Tetragonal Cs2MgPbS4 from first principles

This crystal was modelled from Cs2MgSnTe4 (I-42m; itself a constructed crystal) by replacing Sn by Pb, then replacing Te by S.

Structure relaxed by HSE06 in our DFT code. Relaxed separately: r2SCAN (our DFT code), LDA+SOC (our DFT code) and the machine-learned potential PET-OMAD-S.

Computing times, on virtual CPUs of a shared AMD EPYC server
Method | k-points | One run
HSE06 (our DFT code) | 4×4×4 | 71 s on 2 CPUs
r2SCAN (our DFT code) | 4×4×4 | 34 s on 1 CPU
LDA+SOC (our DFT code) | 4×4×4 | 32 s on 1 CPU
r2SCAN+rVV10 (our DFT code) | 4×4×4 | 22 s on 1 CPU
MS-B86bl (VASP) | 4×4×4 | not given
DD-r2SCANH (VASP) | 2×2×2 | not given
PET-OMAD-S | n/a | under 1 s on 1 CPU
One run is the wall time to compute the 8-atom cell from scratch, at fixed geometry with those k-points, plus any analysis of its bands, orbitals and charges, which differs between methods. One run of DD-r2SCANH (VASP) leaves out the run for its permittivity.

The formation energy's elemental references include the S8 molecule.

The crystal is tetragonal (I-42m). Its primitive cell in extended XYZ format, in Å:
8
Lattice="-4.2359 4.2359 3.4705 4.2359 -4.2359 3.4705 4.2359 4.2359 -3.4705" pbc="T T T"
Mg 0 0 0
Pb 0 0 3.471
S 1.285 1.285 5.193
S -1.285 1.285 1.748
S 2.951 2.951 1.722
S 1.285 -1.285 1.748
Cs 4.236 0 0
Cs 0 4.236 0

Mg has 4 S at 2.52 Å; Pb has 4 S at 2.50 Å.

At 0 K, HSE06 finds no imaginary vibration at the zone centre.

Property | HSE06 | r2SCAN | LDA+SOC | PET-OMAD-S
Band gap (eV) | 2.58 | 1.83 | 1.40 | n/a
Formation energy (eV/atom) | −0.970 | −1.095 | −0.993 | −0.911
Volume per atom (Å³) | 31.14 | 30.80 | 27.81 | 29.35
Bulk modulus (GPa) | n/a | n/a | n/a | 21
Harmonic-mean electron mass (m_e) | n/a | 0.645 | 0.436 | n/a
Harmonic-mean hole mass (m_e) | n/a | 0.85 | 0.60 | n/a
Shear modulus (GPa) | n/a | n/a | n/a | 12

In HSE06 the gap is direct. The hybrid DD-r2SCANH in the program VASP disagrees on the band gap, giving 3.39 eV. MS-B86bl in the program VASP disagrees on the harmonic-mean hole mass, giving 1.07 m_e.